Relaxed structures: R-3m Sb2Te3(0001) on R-3 ZnPtF6(01-12)

7 cells of Sb2Te3(0001) on 4 of ZnPtF6(01-12), with [5-4-10] along [01-1-1]; the film is strained by −0.4% and −4.9% in the plane and +2.9% along its normal. The learned potential PET-MAD placed the film on the substrate, for up to three pairs of terminations. DFT then relaxed up to 6 Å on each side of the interface, with the rest of the substrate held and the rest of the film rigid, and the same atoms of each slab alone.

The strained slab of R-3m Sb2Te3(0001) alone (42 Sb and 63 Te atoms), relaxed in r2SCAN+rVV10:
105
Lattice="0 10.7705 0 -9.7692 -5.3852 0 0 0 43.2" pbc="T T F"
Te -3.677 -1.153 7.164
Te -7.865 -0.381 7.165
Te -0.886 1.923 7.17
Te -5.072 2.696 7.165
Te -9.261 3.463 7.165
Te -2.281 5.768 7.16
Te -6.466 6.538 7.167
Sb -5.979 -1.89 8.904
Sb -3.189 1.188 8.905
Sb -7.373 1.958 8.906
Sb -0.398 4.266 8.905
Sb -4.581 5.034 8.906
Sb -8.768 5.803 8.906
Sb -1.793 8.107 8.904
Te -8.282 -2.616 10.934
Te -1.306 -0.309 10.933
Te -5.492 0.459 10.934
Te -9.677 1.23 10.934
Te -2.698 3.537 10.936
Te -6.885 4.307 10.935
Te -4.096 7.386 10.934
Sb -3.597 -1.024 12.955
Sb -7.784 -0.255 12.955
Sb -0.806 2.053 12.955
Sb -4.993 2.822 12.955
Sb -9.179 3.592 12.955
Sb -2.201 5.9 12.955
Sb -6.388 6.669 12.955
Te -5.915 -1.775 14.704
Te -3.124 1.302 14.704
Te -7.311 2.072 14.704
Te -0.333 4.38 14.704
Te -4.519 5.149 14.704
Te -8.706 5.918 14.704
Te -1.728 8.226 14.704
Te -8.29 -2.625 17.827
Te -1.312 -0.317 17.827
Te -5.499 0.452 17.827
Te -9.686 1.221 17.827
Te -2.708 3.529 17.827
Te -6.894 4.299 17.827
Te -4.103 7.376 17.827
Sb -3.624 -1.065 19.574
Sb -7.811 -0.296 19.574
Sb -0.833 2.012 19.574
Sb -5.02 2.781 19.574
Sb -9.207 3.551 19.574
Sb -2.229 5.859 19.574
Sb -6.416 6.628 19.574
Te -5.939 -1.817 21.605
Te -3.147 1.26 21.605
Te -7.334 2.03 21.605
Te -0.356 4.338 21.605
Te -4.543 5.107 21.605
Te -8.73 5.876 21.605
Te -1.752 8.184 21.605
Sb -8.249 -2.563 23.633
Sb -1.271 -0.255 23.633
Sb -5.458 0.514 23.633
Sb -9.645 1.284 23.633
Sb -2.667 3.592 23.633
Sb -6.853 4.361 23.633
Sb -4.062 7.438 23.633
Te -3.589 -1.005 25.383
Te -7.776 -0.236 25.383
Te -0.798 2.072 25.383
Te -4.985 2.841 25.383
Te -9.171 3.61 25.383
Te -2.193 5.918 25.383
Te -6.38 6.688 25.383
Te -5.964 -1.856 28.505
Te -3.173 1.221 28.505
Te -7.36 1.991 28.505
Te -0.382 4.299 28.505
Te -4.568 5.068 28.505
Te -8.755 5.837 28.505
Te -1.777 8.145 28.505
Sb -8.277 -2.604 30.253
Sb -1.298 -0.296 30.253
Sb -5.485 0.474 30.253
Sb -9.672 1.243 30.253
Sb -2.694 3.551 30.253
Sb -6.881 4.32 30.253
Sb -4.09 7.397 30.253
Te -3.596 -1.018 32.276
Te -7.783 -0.249 32.276
Te -0.805 2.059 32.276
Te -4.992 2.828 32.276
Te -9.179 3.598 32.276
Te -2.201 5.906 32.276
Te -6.388 6.675 32.276
Sb -5.889 -1.739 34.299
Sb -3.097 1.338 34.299
Sb -7.284 2.107 34.299
Sb -0.306 4.415 34.299
Sb -4.493 5.184 34.299
Sb -8.68 5.954 34.299
Sb -1.702 8.262 34.299
Te -8.199 -2.481 36.04
Te -1.221 -0.173 36.04
Te -5.408 0.596 36.04
Te -9.594 1.366 36.04
Te -2.616 3.674 36.04
Te -6.803 4.443 36.04
Te -4.012 7.52 36.04
